Relaxed structures from a DFT study of S substituting for Al at the coincidence interface of NiAl(110) with Ru(0001)

They can include metastable forms and reference structures, such as a clean host or a free molecule. Learned potentials proposed many of the starting structures, and made any amorphous part.

A periodic cell (Al55Ni56Ru60S), relaxed in r2SCAN with the first 31 atoms held:
172
Lattice="0 8.0993 0 -11.4542 -4.0497 0 -1.27 0 22.9982" pbc="T T T"
Ru -9.828 -2.694 18.972
Ru -12.131 -1.323 18.952
Ru -7.493 -1.332 18.971
Ru -9.79 0.001 18.965
Ru -5.289 0.001 19.039
Ru -12.131 1.324 18.952
Ru -7.493 1.334 18.971
Ru -2.93 1.272 18.964
Ru -9.828 2.695 18.972
Ru -5.188 2.766 18.962
Ru -12.036 4.05 19.011
Ru -7.566 4.05 18.987
Ru -5.188 5.334 18.962
Ru -2.93 6.829 18.964
Ru -2.924 4.05 19.089
Al -11.429 -2.161 21.174
Al -8.602 -2.043 21.175
Ni -7.287 0.001 21.225
Ni -4.118 0.001 21.246
Ni -1.669 0.001 21.24
Al -5.777 1.871 21.181
Al -8.602 2.044 21.175
Al -11.429 2.162 21.174
Al -2.874 2.252 21.186
Ni -9.928 4.05 21.223
Ni -4.55 4.05 21.21
Ni -1.196 4.05 21.193
Al -2.874 5.849 21.186
Al -5.777 6.229 21.181
Ni -10.062 0.001 21.402
Ni -7.091 4.05 21.38
Ni -8.771 -2.046 0.235
Ni -5.888 -2.006 0.239
Al -4.447 0.001 0.22
Ni -8.77 2.048 0.235
Ni -5.889 2.008 0.239
Ni -3.032 2.036 0.208
Ni -0.179 2.036 0.206
Al -10.223 4.05 0.199
Al -1.603 4.05 0.224
Ni -3.031 6.066 0.209
Ni -0.18 6.066 0.204
Al -10.21 0.002 0.305
Al -7.33 0 0.281
Al -1.613 0.002 0.301
Al -7.318 4.051 0.26
Al -4.45 4.051 0.317
Ni -8.772 4.05 2.242
Al -10.203 -2.027 2.265
Al -7.329 -2.023 2.271
Ni -8.767 0.001 2.299
Ni -5.886 0.001 2.267
Ni -3.041 0.001 2.284
Ni -0.172 0.001 2.265
Al -10.204 2.029 2.265
Al -7.328 2.025 2.27
Al -4.459 2.023 2.278
Al -1.605 2.029 2.269
Ni -3.017 4.05 2.295
Ni -5.897 4.051 2.293
Ni -0.188 4.051 2.301
Al -4.459 6.079 2.277
Al -1.606 6.072 2.267
Ni -11.627 -2.033 4.303
Ni -8.761 -2.02 4.287
Al -10.203 0 4.314
Al -7.328 0 4.313
Al -4.467 0.001 4.306
Al -1.608 0.001 4.295
Ni -11.63 2.031 4.298
Ni -8.76 2.021 4.285
Ni -5.905 2.028 4.308
Ni -3.028 2.032 4.312
Al -7.343 4.05 4.293
Al -1.586 4.05 4.338
Al -10.19 4.051 4.276
Al -4.465 4.051 4.306
Ni -5.905 6.073 4.307
Ni -3.028 6.069 4.312
Al -10.178 -2.065 6.309
Al -7.343 -2.017 6.335
Ni -8.77 0 6.319
Ni -5.886 0 6.344
Ni -3.03 0.003 6.328
Al -7.344 2.011 6.335
Al -4.468 2.021 6.332
Al -1.596 2.036 6.347
Al -10.19 2.067 6.294
Ni -8.768 4.045 6.318
Ni -5.916 4.047 6.314
Ni -11.629 4.051 6.292
Ni -3.043 4.05 6.331
Al -4.469 6.079 6.333
Al -1.601 6.069 6.343
Ni -11.572 -0.005 6.408
Al -1.581 0.016 8.296
Al -7.357 4.031 8.305
Al -4.489 4.048 8.314
Ni -8.757 -2.084 8.389
Ni -11.581 -1.956 8.414
Al -7.313 -0.011 8.351
Al -4.445 -0.002 8.378
S -10.416 0.082 8.408
Ni -11.609 2.003 8.421
Ni -8.804 2.031 8.381
Ni -5.902 1.998 8.366
Ni -3.046 2.037 8.387
Al -10.222 4.056 8.382
Al -1.698 4.054 8.398
Ni -5.903 6.087 8.367
Ni -3.046 6.067 8.385
Ni -8.99 -0.005 10.127
Ni -5.933 4.041 10.191
Ni -2.896 0.007 10.301
Al -7.338 -1.918 10.433
Ni -11.432 0.003 10.369
Ni -5.89 -0.001 10.37
Al -7.346 1.909 10.427
Al -4.52 1.95 10.427
Al -1.649 2.227 10.419
Ni -8.551 4.047 10.396
Ni -3.272 4.049 10.412
Ni -11.893 4.05 10.393
Al -1.664 5.88 10.425
Al -4.52 6.147 10.428
Al -10.166 -2.291 10.477
Al -10.174 2.302 10.488
Ru -8.199 0.001 12.527
Ru -1.403 4.054 12.512
Ru -10.572 -1.271 12.647
Ru -5.947 -1.347 12.625
Ru -3.723 0.004 12.616
Ru -1.366 1.287 12.648
Ru -5.947 1.352 12.624
Ru -8.275 2.734 12.635
Ru -3.631 2.71 12.646
Ru -10.502 4.054 12.558
Ru -5.952 4.056 12.634
Ru -8.276 5.369 12.637
Ru -3.632 5.393 12.649
Ru -10.57 1.278 12.651
Ru -1.365 6.816 12.65
Ru -9.8 -2.687 14.738
Ru -12.095 -1.347 14.719
Ru -7.502 -1.345 14.731
Ru -9.761 0.001 14.726
Ru -5.23 0.004 14.749
Ru -7.501 1.349 14.731
Ru -2.921 1.344 14.726
Ru -12.095 1.352 14.72
Ru -9.8 2.692 14.738
Ru -5.206 2.712 14.727
Ru -7.502 4.053 14.716
Ru -5.206 5.394 14.732
Ru -2.922 6.761 14.725
Ru -12.065 4.052 14.785
Ru -2.928 4.05 14.777
Ru -3.707 0.001 16.837
Ru -10.534 4.05 16.845
Ru -1.394 4.052 16.816
Ru -5.966 -1.355 16.86
Ru -10.557 -1.337 16.874
Ru -8.253 0 16.871
Ru -10.557 1.337 16.875
Ru -1.386 1.345 16.884
Ru -5.965 1.358 16.861
Ru -8.264 2.701 16.862
Ru -3.669 2.697 16.879
Ru -5.992 4.05 16.886
Ru -8.264 5.4 16.864
Ru -3.668 5.405 16.879
Ru -1.387 6.757 16.883

A periodic cell (Al55Ni56Ru60S), relaxed in r2SCAN with the first 31 atoms held:
172
Lattice="0 8.0993 0 -11.4542 -4.0497 0 -1.27 0 22.9982" pbc="T T T"
Ru -9.828 -2.694 18.972
Ru -12.131 -1.323 18.952
Ru -7.493 -1.332 18.971
Ru -9.79 0.001 18.965
Ru -5.289 0.001 19.039
Ru -12.131 1.324 18.952
Ru -7.493 1.334 18.971
Ru -2.93 1.272 18.964
Ru -9.828 2.695 18.972
Ru -5.188 2.766 18.962
Ru -12.036 4.05 19.011
Ru -7.566 4.05 18.987
Ru -5.188 5.334 18.962
Ru -2.93 6.829 18.964
Ru -2.924 4.05 19.089
Al -11.429 -2.161 21.174
Al -8.602 -2.043 21.175
Ni -7.287 0.001 21.225
Ni -4.118 0.001 21.246
Ni -1.669 0.001 21.24
Al -5.777 1.871 21.181
Al -8.602 2.044 21.175
Al -11.429 2.162 21.174
Al -2.874 2.252 21.186
Ni -9.928 4.05 21.223
Ni -4.55 4.05 21.21
Ni -1.196 4.05 21.193
Al -2.874 5.849 21.186
Al -5.777 6.229 21.181
Ni -10.062 0.001 21.402
Ni -7.091 4.05 21.38
Ni -8.772 -2.052 0.235
Ni -5.893 -2.01 0.238
Al -4.45 -0.004 0.216
Ni -8.772 2.044 0.23
Ni -5.894 2.003 0.234
Ni -3.034 2.031 0.203
Ni -0.181 2.032 0.203
Al -10.225 4.045 0.198
Al -1.607 4.046 0.216
Ni -3.034 6.061 0.207
Ni -0.18 6.061 0.204
Al -10.211 -0.004 0.301
Al -7.332 -0.005 0.279
Al -1.613 -0.005 0.298
Al -7.321 4.046 0.26
Al -4.454 4.046 0.312
Ni -8.778 4.038 2.243
Al -10.208 -2.041 2.261
Al -7.332 -2.037 2.273
Ni -8.77 -0.017 2.289
Ni -5.887 -0.012 2.262
Ni -3.045 -0.012 2.277
Ni -0.177 -0.013 2.264
Al -10.206 2.016 2.262
Al -7.336 2.012 2.269
Al -4.462 2.011 2.266
Al -1.611 2.015 2.259
Ni -5.899 4.039 2.291
Ni -3.022 4.039 2.283
Ni -0.195 4.037 2.279
Al -4.463 6.066 2.272
Al -1.61 6.062 2.261
Ni -11.645 -2.043 4.288
Ni -8.774 -2.039 4.293
Al -10.214 -0.017 4.291
Al -7.325 -0.017 4.294
Al -4.471 -0.019 4.299
Al -1.613 -0.018 4.294
Ni -11.639 2.009 4.296
Ni -8.776 2.005 4.292
Ni -5.894 2.013 4.289
Ni -3.039 2.006 4.301
Al -10.209 4.032 4.273
Al -7.345 4.031 4.285
Al -4.457 4.032 4.298
Al -1.609 4.032 4.308
Ni -5.896 6.047 4.308
Ni -3.034 6.056 4.305
Al -10.228 -2.047 6.308
Al -7.336 -2.044 6.315
Ni -11.638 -0.021 6.336
Ni -8.785 -0.025 6.293
Ni -5.887 -0.027 6.327
Ni -3.045 -0.029 6.322
Al -10.206 2.003 6.325
Al -7.338 2 6.303
Al -4.469 1.997 6.338
Al -1.617 2.004 6.335
Ni -11.633 4.027 6.305
Ni -8.805 4.044 6.282
Ni -5.892 4.027 6.291
Ni -3.031 4.027 6.335
Al -1.602 6.047 6.34
Al -4.465 6.055 6.347
Al -7.38 4.006 8.234
Ni -8.827 -2.1 8.278
Al -10.164 -0.043 8.326
Al -7.358 -0.021 8.283
Al -1.597 -0.035 8.291
Ni -8.765 2.01 8.348
Al -4.476 4.023 8.317
Ni -11.655 -2.049 8.381
Al -4.445 -0.018 8.387
Ni -11.607 1.966 8.408
Ni -5.925 1.993 8.374
Ni -3.041 2.018 8.406
Al -10.228 4.003 8.364
Al -1.593 4.02 8.39
Ni -3.013 6.026 8.398
Ni -5.907 6.067 8.365
Ni -6.009 4.146 10.142
Ni -8.686 -0.454 10.273
Ni -5.996 -0.062 10.332
Ni -2.836 0.01 10.329
Ni -8.647 3.978 10.333
Al -10.257 -2.315 10.404
Ni -11.279 -0.047 10.413
Al -7.337 1.909 10.427
Al -4.551 1.93 10.437
Al -10.124 2.127 10.41
Al -1.629 2.246 10.419
Ni -11.857 3.98 10.373
Ni -3.288 4.04 10.413
Al -1.57 5.794 10.429
Al -4.383 6.2 10.433
S -7.015 -2.019 10.683
Ru -10.493 4.041 12.545
Ru -1.398 4.041 12.505
Ru -8.268 5.405 12.54
Ru -5.934 -1.356 12.645
Ru -10.553 -1.277 12.641
Ru -3.719 0.003 12.631
Ru -8.222 0.062 12.642
Ru -1.364 1.28 12.639
Ru -5.949 1.353 12.632
Ru -8.286 2.724 12.623
Ru -3.627 2.703 12.646
Ru -1.376 6.816 12.64
Ru -10.582 1.282 12.66
Ru -5.929 4.025 12.656
Ru -3.63 5.379 12.659
Ru -9.793 -2.698 14.72
Ru -12.088 -1.35 14.716
Ru -7.501 -1.342 14.739
Ru -9.769 -0.001 14.735
Ru -2.915 1.339 14.729
Ru -12.1 1.351 14.727
Ru -9.799 2.7 14.74
Ru -5.201 2.708 14.735
Ru -7.509 4.069 14.697
Ru -5.203 5.395 14.74
Ru -2.923 6.758 14.73
Ru -5.223 0.014 14.767
Ru -7.493 1.369 14.759
Ru -12.059 4.049 14.772
Ru -2.919 4.044 14.781
Ru -3.705 0.001 16.843
Ru -1.39 4.049 16.817
Ru -10.533 4.054 16.841
Ru -5.963 -1.354 16.866
Ru -10.555 -1.341 16.877
Ru -8.254 0.006 16.879
Ru -10.558 1.34 16.875
Ru -1.383 1.343 16.883
Ru -5.962 1.362 16.871
Ru -8.264 2.711 16.864
Ru -3.668 2.697 16.88
Ru -5.994 4.052 16.89
Ru -8.268 5.401 16.86
Ru -3.665 5.401 16.882
Ru -1.386 6.759 16.883

A periodic cell (Al55Ni56Ru60S), relaxed in r2SCAN with the first 31 atoms held:
172
Lattice="0 8.0993 0 -11.4542 -4.0497 0 -1.27 0 22.9982" pbc="T T T"
Ru -9.828 -2.694 18.972
Ru -12.131 -1.323 18.952
Ru -7.493 -1.332 18.971
Ru -9.79 0.001 18.965
Ru -5.289 0.001 19.039
Ru -12.131 1.324 18.952
Ru -7.493 1.334 18.971
Ru -2.93 1.272 18.964
Ru -9.828 2.695 18.972
Ru -5.188 2.766 18.962
Ru -12.036 4.05 19.011
Ru -7.566 4.05 18.987
Ru -5.188 5.334 18.962
Ru -2.93 6.829 18.964
Ru -2.924 4.05 19.089
Al -11.429 -2.161 21.174
Al -8.602 -2.043 21.175
Ni -7.287 0.001 21.225
Ni -4.118 0.001 21.246
Ni -1.669 0.001 21.24
Al -5.777 1.871 21.181
Al -8.602 2.044 21.175
Al -11.429 2.162 21.174
Al -2.874 2.252 21.186
Ni -9.928 4.05 21.223
Ni -4.55 4.05 21.21
Ni -1.196 4.05 21.193
Al -2.874 5.849 21.186
Al -5.777 6.229 21.181
Ni -10.062 0.001 21.402
Ni -7.091 4.05 21.38
Ni -8.773 -2.053 0.233
Ni -5.894 -2.011 0.237
Al -4.45 -0.004 0.218
Ni -8.772 2.042 0.232
Ni -5.895 2.002 0.234
Ni -3.035 2.032 0.202
Ni -0.181 2.031 0.204
Al -10.226 4.044 0.199
Al -1.608 4.045 0.215
Ni -3.036 6.061 0.208
Ni -0.181 6.06 0.203
Al -10.21 -0.006 0.297
Al -7.332 -0.007 0.278
Al -1.614 -0.006 0.302
Al -7.323 4.045 0.26
Al -4.456 4.044 0.313
Ni -8.783 4.038 2.247
Al -10.206 -2.042 2.263
Al -7.339 -2.038 2.273
Ni -8.772 -0.013 2.285
Ni -5.894 -0.014 2.263
Ni -3.048 -0.019 2.281
Ni -0.17 -0.014 2.272
Al -10.205 2.016 2.261
Al -7.339 2.012 2.268
Al -4.466 2.007 2.268
Al -1.61 2.011 2.261
Ni -5.908 4.036 2.29
Ni -3.024 4.034 2.279
Ni -0.188 4.036 2.272
Al -4.469 6.064 2.272
Al -1.608 6.06 2.26
Ni -11.629 -2.046 4.297
Ni -8.779 -2.044 4.3
Al -10.204 -0.022 4.297
Al -7.336 -0.023 4.297
Al -4.483 -0.02 4.299
Al -1.604 -0.02 4.29
Ni -11.625 2.005 4.289
Ni -8.775 2 4.296
Ni -5.917 2.011 4.29
Ni -3.037 2.005 4.299
Al -10.204 4.029 4.298
Al -7.36 4.029 4.29
Al -4.47 4.028 4.291
Al -1.601 4.029 4.286
Ni -5.915 6.044 4.308
Ni -3.039 6.052 4.3
Al -10.217 -2.059 6.338
Al -7.35 -2.048 6.343
Ni -11.638 -0.028 6.309
Ni -8.773 -0.034 6.319
Ni -5.925 -0.027 6.33
Ni -3.031 -0.029 6.301
Al -10.202 2.002 6.331
Al -7.349 1.994 6.333
Al -4.477 1.995 6.308
Al -1.611 1.998 6.33
Ni -11.638 4.024 6.336
Ni -8.791 4.022 6.329
Ni -5.928 4.022 6.286
Ni -3.013 4.041 6.288
Al -1.589 6.049 6.314
Al -4.481 6.052 6.319
Al -4.448 4.004 8.233
Al -10.222 -0.04 8.289
Al -4.456 -0.024 8.301
Al -1.669 -0.047 8.343
Al -7.354 4.02 8.304
Ni -2.995 5.989 8.283
Ni -11.678 -2.082 8.414
Ni -8.811 -2.078 8.392
Al -7.367 -0.022 8.368
Ni -11.623 1.994 8.385
Ni -8.789 2.015 8.395
Ni -5.895 1.993 8.371
Ni -3.051 2.022 8.355
Al -10.239 4.019 8.389
Al -1.594 4.005 8.37
Ni -5.904 6.06 8.368
Ni -5.845 4.119 10.135
Ni -3.162 -0.531 10.312
Ni -5.869 -0.063 10.335
Ni -8.929 0.018 10.287
Ni -3.227 3.99 10.343
Al -10.252 -2.297 10.431
Al -7.454 -1.917 10.431
Ni -11.378 -0.058 10.384
Al -7.287 1.943 10.433
Al -4.492 1.89 10.42
Al -10.19 2.242 10.422
Al -1.684 2.178 10.424
Ni -8.572 4.044 10.393
Al -1.55 5.761 10.409
Ni -0.583 8.066 10.435
S -4.877 6.038 10.699
Ru -10.5 4.046 12.515
Ru -1.398 4.055 12.539
Ru -10.551 -1.269 12.638
Ru -5.964 -1.34 12.639
Ru -8.185 0.005 12.624
Ru -10.562 1.274 12.633
Ru -5.943 1.36 12.627
Ru -8.272 2.729 12.636
Ru -3.624 2.707 12.631
Ru -5.969 4.03 12.649
Ru -3.623 5.436 12.56
Ru -1.366 6.812 12.642
Ru -3.69 0.073 12.657
Ru -1.337 1.31 12.676
Ru -8.278 5.364 12.651
Ru -9.804 -2.694 14.742
Ru -12.082 -1.337 14.725
Ru -9.759 0.008 14.734
Ru -12.093 1.358 14.715
Ru -7.496 1.356 14.749
Ru -2.913 1.36 14.737
Ru -9.802 2.698 14.736
Ru -5.197 2.718 14.728
Ru -7.502 4.054 14.726
Ru -2.924 4.068 14.747
Ru -5.195 5.394 14.736
Ru -2.924 6.767 14.72
Ru -7.509 -1.348 14.754
Ru -5.225 0.008 14.76
Ru -12.063 4.046 14.786
Ru -3.703 0.005 16.848
Ru -10.535 4.049 16.845
Ru -1.396 4.056 16.811
Ru -5.964 -1.357 16.864
Ru -10.555 -1.335 16.876
Ru -8.252 0 16.879
Ru -10.559 1.34 16.876
Ru -1.382 1.346 16.887
Ru -5.958 1.359 16.862
Ru -8.266 2.702 16.865
Ru -3.664 2.707 16.878
Ru -5.99 4.049 16.886
Ru -8.267 5.395 16.873
Ru -3.665 5.404 16.877
Ru -1.387 6.756 16.882

A periodic cell (Al55Ni56Ru60S), relaxed in r2SCAN with the first 31 atoms held:
172
Lattice="0 8.0993 0 -11.4542 -4.0497 0 -1.27 0 22.9982" pbc="T T T"
Ru -9.828 -2.694 18.972
Ru -12.131 -1.323 18.952
Ru -7.493 -1.332 18.971
Ru -9.79 0.001 18.965
Ru -5.289 0.001 19.039
Ru -12.131 1.324 18.952
Ru -7.493 1.334 18.971
Ru -2.93 1.272 18.964
Ru -9.828 2.695 18.972
Ru -5.188 2.766 18.962
Ru -12.036 4.05 19.011
Ru -7.566 4.05 18.987
Ru -5.188 5.334 18.962
Ru -2.93 6.829 18.964
Ru -2.924 4.05 19.089
Al -11.429 -2.161 21.174
Al -8.602 -2.043 21.175
Ni -7.287 0.001 21.225
Ni -4.118 0.001 21.246
Ni -1.669 0.001 21.24
Al -5.777 1.871 21.181
Al -8.602 2.044 21.175
Al -11.429 2.162 21.174
Al -2.874 2.252 21.186
Ni -9.928 4.05 21.223
Ni -4.55 4.05 21.21
Ni -1.196 4.05 21.193
Al -2.874 5.849 21.186
Al -5.777 6.229 21.181
Ni -10.062 0.001 21.402
Ni -7.091 4.05 21.38
Ni -8.773 -2.054 0.234
Ni -5.894 -2.014 0.237
Al -4.451 -0.008 0.217
Ni -8.774 2.041 0.231
Ni -5.896 2 0.233
Ni -3.035 2.028 0.203
Ni -0.183 2.028 0.203
Al -10.227 4.042 0.199
Al -1.609 4.043 0.214
Ni -3.037 6.059 0.207
Ni -0.182 6.057 0.204
Al -10.212 -0.009 0.3
Al -7.332 -0.01 0.279
Al -1.615 -0.009 0.3
Al -7.323 4.043 0.259
Al -4.456 4.041 0.31
Ni -8.78 4.033 2.243
Al -10.209 -2.048 2.262
Al -7.334 -2.045 2.274
Ni -8.771 -0.02 2.288
Ni -5.89 -0.022 2.266
Ni -3.05 -0.021 2.281
Ni -0.18 -0.02 2.268
Al -10.209 2.01 2.261
Al -7.339 2.004 2.268
Al -4.465 2 2.265
Al -1.614 2.006 2.259
Ni -5.903 4.023 2.286
Ni -3.027 4.03 2.276
Ni -0.197 4.03 2.274
Al -4.469 6.058 2.273
Al -1.615 6.055 2.261
Ni -11.647 -2.058 4.29
Ni -8.773 -2.051 4.294
Al -10.218 -0.031 4.288
Al -7.325 -0.029 4.297
Al -4.48 -0.03 4.307
Al -1.62 -0.03 4.298
Ni -11.645 1.997 4.292
Ni -8.777 1.986 4.29
Ni -5.901 2.007 4.288
Ni -3.045 1.992 4.299
Al -10.209 4.019 4.275
Al -7.351 4.02 4.284
Al -4.463 4.023 4.292
Al -1.616 4.02 4.295
Ni -5.903 6.038 4.316
Ni -3.044 6.048 4.306
Al -10.223 -2.066 6.312
Al -7.337 -2.06 6.331
Ni -11.657 -0.04 6.313
Ni -8.784 -0.047 6.288
Ni -5.901 -0.017 6.348
Ni -3.058 -0.046 6.334
Al -10.216 1.987 6.316
Al -7.345 1.982 6.31
Al -4.469 1.982 6.331
Al -1.624 1.986 6.333
Ni -11.631 4.011 6.304
Ni -8.802 4.007 6.285
Ni -5.899 4.018 6.281
Ni -3.033 4.014 6.314
Al -1.613 6.034 6.336
Al -4.484 6.045 6.356
Al -7.369 3.98 8.238
Ni -8.817 -2.082 8.301
Al -7.4 -0.051 8.318
Al -10.218 -0.049 8.28
Al -1.595 -0.049 8.287
Ni -8.795 1.994 8.344
Al -4.452 3.995 8.285
Ni -11.661 -2.06 8.379
Al -4.478 -0.057 8.414
Ni -11.619 1.981 8.395
Ni -5.904 1.957 8.355
Ni -3.043 1.974 8.411
Al -10.215 4.018 8.364
Al -1.61 4.013 8.38
Ni -5.921 6.022 8.413
Ni -3.035 6.02 8.398
Ni -5.905 3.883 10.123
Ni -8.908 -0.028 10.277
Ni -8.6 4.048 10.333
Al -10.178 -2.224 10.381
Ni -6.224 -0.247 10.385
Ni -11.371 -0.016 10.38
Ni -2.763 0.001 10.35
Al -4.531 1.77 10.447
Al -7.339 1.879 10.415
Al -10.135 2.193 10.41
Al -1.617 2.243 10.418
Ni -11.801 4.028 10.359
Ni -3.28 4.02 10.401
Al -1.585 5.817 10.417
Al -4.35 6.242 10.456
S -6.847 5.699 10.777
Ru -1.404 4.047 12.516
Ru -10.485 4.055 12.541
Ru -10.549 -1.269 12.621
Ru -8.19 0.044 12.619
Ru -3.707 0.011 12.635
Ru -10.571 1.28 12.64
Ru -5.947 1.347 12.616
Ru -1.364 1.285 12.639
Ru -8.276 2.731 12.622
Ru -3.635 2.706 12.631
Ru -8.265 5.412 12.603
Ru -1.369 6.825 12.631
Ru -5.936 -1.36 12.681
Ru -5.936 4.063 12.668
Ru -3.617 5.38 12.659
Ru -9.8 -2.691 14.727
Ru -12.085 -1.345 14.712
Ru -9.766 0.002 14.731
Ru -2.916 1.344 14.728
Ru -12.094 1.352 14.716
Ru -7.495 1.364 14.749
Ru -9.797 2.7 14.73
Ru -5.201 2.708 14.729
Ru -7.508 4.063 14.711
Ru -2.919 6.761 14.732
Ru -7.502 -1.338 14.755
Ru -5.22 0.019 14.768
Ru -2.919 4.042 14.78
Ru -12.054 4.052 14.77
Ru -5.192 5.397 14.761
Ru -3.701 0.002 16.845
Ru -10.532 4.052 16.842
Ru -1.388 4.05 16.816
Ru -5.961 -1.35 16.871
Ru -10.555 -1.339 16.875
Ru -8.256 0.007 16.881
Ru -10.558 1.341 16.873
Ru -1.381 1.345 16.881
Ru -5.962 1.362 16.868
Ru -8.265 2.708 16.866
Ru -3.667 2.697 16.88
Ru -5.993 4.049 16.89
Ru -8.269 5.4 16.866
Ru -3.66 5.402 16.886
Ru -1.382 6.759 16.881

A slab (Al55Ni56Ru60S), relaxed in r2SCAN with the first 31 atoms held:
172
Lattice="0 8.0993 0 -11.4542 -4.0497 0 0 0 33.82" pbc="T T F"
Ru -9.828 -2.691 12.832
Ru -7.493 -1.33 12.831
Ru -9.79 0.003 12.825
Ru -7.493 1.337 12.831
Ru -2.93 1.274 12.824
Ru -9.828 2.698 12.832
Ru -0.677 2.729 12.812
Ru -5.188 2.769 12.822
Ru -7.566 4.053 12.847
Ru -5.188 5.337 12.822
Ru -0.677 5.376 12.812
Ru -2.93 6.832 12.824
Ru -5.289 0.003 12.898
Ru -0.582 0.003 12.871
Ru -2.924 4.053 12.949
Al -11.429 -2.158 15.034
Al -8.602 -2.04 15.035
Al -5.777 -1.868 15.041
Al -5.777 1.874 15.041
Al -8.602 2.047 15.035
Al -11.429 2.165 15.034
Al -2.874 2.255 15.046
Al -2.874 5.851 15.046
Ni -7.287 0.003 15.085
Ni -4.118 0.003 15.106
Ni -1.669 0.003 15.1
Ni -9.928 4.053 15.083
Ni -4.55 4.053 15.07
Ni -1.196 4.053 15.053
Ni -7.091 4.053 15.24
Ni -10.062 0.003 15.262
S -2.134 5.409 4.727
Ru -1.382 4.047 6.444
Ru -8.256 -2.699 6.514
Ru -10.542 -1.341 6.524
Ru -5.958 -1.349 6.522
Ru -8.247 0.002 6.512
Ru -3.699 0.044 6.515
Ru -10.504 1.352 6.511
Ru -5.968 1.356 6.518
Ru -1.383 1.357 6.529
Ru -8.253 2.713 6.511
Ru -3.692 2.665 6.513
Ru -10.533 4.056 6.515
Ru -5.961 4.051 6.527
Ru -3.676 5.416 6.458
Ru -1.383 6.75 6.46
Ru -9.789 -2.692 8.585
Ru -7.505 -1.343 8.593
Ru -9.794 0.004 8.57
Ru -5.221 -0.003 8.578
Ru -0.627 0.017 8.613
Ru -7.507 1.354 8.598
Ru -2.917 1.355 8.579
Ru -9.798 2.701 8.582
Ru -5.215 2.712 8.59
Ru -0.628 2.686 8.608
Ru -7.504 4.049 8.574
Ru -2.928 4.054 8.576
Ru -5.231 5.4 8.622
Ru -0.629 5.405 8.573
Ru -2.923 6.756 8.576
Ru -8.266 -2.7 10.736
Ru -10.558 -1.336 10.746
Ru -5.966 -1.346 10.736
Ru -8.267 0.003 10.735
Ru -3.708 0.004 10.7
Ru -10.562 1.344 10.742
Ru -5.964 1.355 10.729
Ru -8.271 2.707 10.736
Ru -3.671 2.702 10.742
Ru -10.543 4.051 10.703
Ru -5.993 4.051 10.746
Ru -1.4 4.053 10.67
Ru -3.674 5.404 10.728
Ru -1.389 6.761 10.735
Ru -1.394 1.344 10.752
Ni -10.041 -2.044 17.092
Ni -7.159 -2.002 17.099
Al -8.601 0.003 17.136
Al -5.716 0.003 17.073
Al -0.039 0.004 17.057
Ni -7.161 2.008 17.094
Ni -4.3 2.037 17.062
Ni -1.449 2.039 17.06
Ni -10.041 2.052 17.097
Al -8.59 4.054 17.119
Al -2.874 4.053 17.074
Ni -4.3 6.068 17.066
Ni -1.449 6.069 17.065
Al -2.879 0.003 17.158
Al -5.721 4.053 17.171
Al -0.026 4.054 17.156
Al -8.6 -2.022 19.129
Al -5.727 -2.019 19.133
Ni -10.04 0.002 19.14
Ni -7.154 0.004 19.113
Ni -4.309 0.002 19.132
Ni -1.439 0.001 19.124
Al -8.603 2.028 19.129
Al -5.727 2.025 19.126
Al -2.874 2.029 19.12
Al -0.021 2.024 19.121
Ni -10.046 4.054 19.101
Ni -7.168 4.052 19.143
Ni -4.286 4.054 19.136
Ni -1.459 4.055 19.134
Al -2.874 6.077 19.127
Al -0.021 6.081 19.128
Ni -10.038 -2.019 21.145
Al -8.597 0.003 21.148
Ni -7.166 2.031 21.148
Al -8.609 4.052 21.146
Ni -7.164 -2.025 21.157
Al -5.734 0.002 21.156
Al -2.873 0.002 21.154
Al -0.014 0.002 21.151
Ni -10.041 2.024 21.155
Ni -4.298 2.028 21.156
Ni -1.448 2.026 21.154
Al -5.729 4.054 21.158
Al -2.872 4.054 21.165
Al -0.02 4.054 21.157
Ni -4.3 6.078 21.175
Ni -1.446 6.079 21.171
Al -8.605 -2.021 23.162
Al -5.722 -2.022 23.191
Ni -10.038 0.006 23.184
Ni -7.165 0 23.182
Ni -4.294 -0.001 23.197
Ni -1.453 0 23.196
Al -8.599 2.028 23.162
Al -5.737 2.028 23.162
Al -2.873 2.028 23.181
Al -0.012 2.028 23.161
Ni -10.037 4.05 23.179
Ni -7.168 4.056 23.182
Ni -4.291 4.056 23.201
Ni -1.454 4.057 23.203
Al -2.873 6.078 23.206
Al -0.026 6.078 23.191
Ni -10.036 -2.02 25.172
Ni -7.18 -2.022 25.169
Al -8.601 0.003 25.193
Al -5.745 0.003 25.19
Al -0.003 0.003 25.188
Ni -10.024 2.028 25.17
Ni -7.166 2.029 25.173
Ni -4.313 2.028 25.158
Ni -1.435 2.028 25.16
Al -8.602 4.053 25.193
Al -5.746 4.054 25.189
Al -0.003 4.054 25.192
Ni -4.29 6.078 25.241
Ni -1.458 6.078 25.24
Al -2.874 -0.007 25.258
Al -2.874 4.064 25.263
Ni -10.018 0.005 27.114
Ni -7.185 0.002 27.112
Ni -4.402 0.035 27.103
Ni -1.343 0.036 27.102
Ni -4.409 4.02 27.104
Ni -1.343 4.021 27.106
Ni -10.02 4.053 27.111
Ni -7.182 4.053 27.112
Al -11.452 -2.021 27.309
Al -8.605 -2.022 27.296
Al -5.758 -2.021 27.288
Al -11.444 2.028 27.288
Al -8.598 2.029 27.296
Al -5.75 2.026 27.308
Al -2.875 2.029 27.258
